Relaxed structures: P4/nmm BaZrN2(001) on C2/m Ga2O3(100)

2 cells of BaZrN2(001) on 2 of Ga2O3(100), with [1-10] along [001]; the film is strained by +3.3% and −1.4% in the plane and −0.6% along its normal. The learned potential PET-MAD placed the film on the substrate, for up to three pairs of terminations. DFT then relaxed up to 6 Å on each side of the interface, with the rest of the substrate held and the rest of the film rigid, and the same atoms of each slab alone.

The interface (12 Ba, 32 Ga, 24 N, 48 O and 12 Zr atoms), relaxed in r2SCAN+rVV10:
128
Lattice="0 5.807 0 -6.0793 0 0 0 0 60.48" pbc="T T F"
O -4.562 1.219 6.592
O -1.522 1.219 6.592
O -4.56 4.522 6.61
O -1.52 4.522 6.61
Ga -3.042 5.777 6.869
Ga -0.002 5.777 6.869
Ga -4.56 2.866 7.47
Ga -1.52 2.866 7.47
O -3.04 2.854 8.532
O 0 2.854 8.532
O -3.04 5.8 8.76
O 0 5.8 8.76
Ga -4.559 5.769 9.774
Ga -1.52 5.769 9.774
Ga -3.042 2.958 10.48
Ga -0.002 2.958 10.48
O -4.561 4.153 10.615
O -1.522 4.153 10.615
O -4.561 1.573 10.685
O -1.521 1.573 10.685
O -3.04 2.749 12.504
O 0 2.749 12.504
O -3.04 0.141 12.592
O 0 0.141 12.592
Ga -4.559 1.353 12.672
Ga -1.52 1.353 12.672
Ga -3.04 4.341 13.48
Ga 0 4.341 13.48
O -4.559 4.299 14.518
O -1.52 4.299 14.518
O -4.559 1.485 14.602
O -1.52 1.485 14.602
Ga -3.04 1.442 15.641
Ga 0 1.442 15.641
Ga -4.559 4.431 16.449
Ga -1.52 4.431 16.449
O -3.04 5.643 16.529
O 0 5.643 16.529
O -3.04 3.035 16.617
O 0 3.035 16.617
O -4.559 4.206 18.445
O -1.52 4.206 18.445
O -4.559 1.599 18.533
O -1.52 1.599 18.533
Ga -3.04 2.811 18.613
Ga 0 2.811 18.613
Ga -4.559 5.799 19.421
Ga -1.52 5.799 19.421
O -3.04 2.943 20.543
O 0 2.943 20.543
O -3.04 5.756 20.46
O 0 5.756 20.46
Ga -4.559 2.9 21.582
Ga -1.52 2.9 21.582
Ga -3.04 0.081 22.39
Ga 0 0.081 22.39
O -4.559 1.293 22.47
O -1.52 1.293 22.47
O -4.559 4.492 22.558
O -1.52 4.492 22.558
O -6.057 5.664 24.383
O -3.035 5.664 24.387
O -6.05 3.08 24.462
O -3.028 3.091 24.48
Ga -4.546 4.289 24.574
Ga -1.495 4.272 24.557
Ga -5.973 1.466 25.327
Ga -3.092 1.467 25.326
O -1.493 1.433 26.235
O -4.532 1.434 26.428
O -1.464 4.386 26.515
O -4.544 4.381 26.552
Ga -2.99 4.372 27.52
Ga -6.058 4.374 27.611
Ga -1.479 1.463 28.037
O -2.945 0.165 28.536
O -0.007 2.739 28.544
O -2.946 2.763 28.52
O -0.007 0.191 28.562
Ga -4.496 1.465 28.877
Ba -4.122 4.374 30.706
N -4.42 1.473 30.89
Ba -1.244 1.473 30.979
N -1.466 4.368 31.194
Zr -4.369 1.472 32.959
Zr -1.335 4.375 33.083
N -2.879 0.046 33.748
N -5.864 0.052 33.73
N -5.864 2.892 33.732
N -2.879 2.898 33.751
Zr -1.33 1.472 34.471
Zr -4.372 4.376 34.453
N -1.329 1.471 36.444
N -4.369 4.375 36.444
Ba -4.37 1.473 36.617
Ba -1.33 4.377 36.617
Ba -1.331 1.473 39.159
Ba -4.371 4.376 39.159
N -4.37 1.47 39.333
N -1.331 4.373 39.333
Zr -4.371 1.47 41.321
Zr -1.331 4.374 41.321
N -5.891 0.02 42.042
N -2.85 0.019 42.044
N -5.89 2.923 42.044
N -2.851 2.924 42.042
Zr -1.331 1.472 42.765
Zr -4.371 4.376 42.765
N -1.329 1.471 44.752
N -4.369 4.375 44.752
Ba -4.37 1.473 44.925
Ba -1.33 4.377 44.925
Ba -1.331 1.473 47.468
Ba -4.371 4.376 47.468
N -4.37 1.47 47.641
N -1.331 4.373 47.641
Zr -4.37 1.469 49.626
Zr -1.331 4.373 49.626
N -5.889 0.015 50.334
N -2.849 0.015 50.335
N -5.889 2.919 50.335
N -2.849 2.918 50.334
Zr -1.329 1.469 51.056
Zr -4.369 4.372 51.056
N -1.331 1.461 53.027
N -4.37 4.364 53.027
Ba -4.359 1.474 53.354
Ba -1.319 4.377 53.354

The strained slab of P4/nmm BaZrN2(001) alone (12 Ba, 24 N and 12 Zr atoms), relaxed in r2SCAN+rVV10:
48
Lattice="0 5.807 0 -6.0793 0 0 0 0 35.84" pbc="T T F"
Ba -0.784 1.499 6.692
Ba -3.824 4.403 6.692
N -4.112 1.496 6.945
N -1.072 4.4 6.945
Zr -4.023 1.498 8.912
Zr -0.984 4.401 8.912
N -2.514 0.041 9.633
N -5.553 0.051 9.633
N -5.554 2.944 9.633
N -2.514 2.954 9.633
Zr -0.995 1.498 10.35
Zr -4.035 4.401 10.35
N -0.999 1.497 12.332
N -4.038 4.4 12.332
Ba -4.04 1.499 12.505
Ba -1 4.403 12.505
Ba -1.001 1.499 15.048
Ba -4.041 4.402 15.048
N -4.04 1.495 15.221
N -1.001 4.399 15.221
Zr -4.041 1.496 17.209
Zr -1.001 4.4 17.209
N -5.561 0.046 17.931
N -2.52 0.045 17.932
N -5.56 2.948 17.932
N -2.521 2.949 17.931
Zr -1.001 1.498 18.653
Zr -4.041 4.402 18.653
N -0.999 1.497 20.641
N -4.038 4.4 20.641
Ba -4.04 1.499 20.814
Ba -1 4.403 20.814
Ba -1.001 1.499 23.356
Ba -4.041 4.402 23.356
N -4.04 1.495 23.53
N -1.001 4.399 23.53
Zr -4.04 1.495 25.515
Zr -1.001 4.399 25.515
N -5.559 0.041 26.223
N -2.519 0.041 26.224
N -5.559 2.944 26.224
N -2.519 2.944 26.223
Zr -0.999 1.495 26.945
Zr -4.039 4.398 26.945
N -1.001 1.487 28.916
N -4.04 4.39 28.916
Ba -4.029 1.499 29.242
Ba -0.989 4.403 29.242
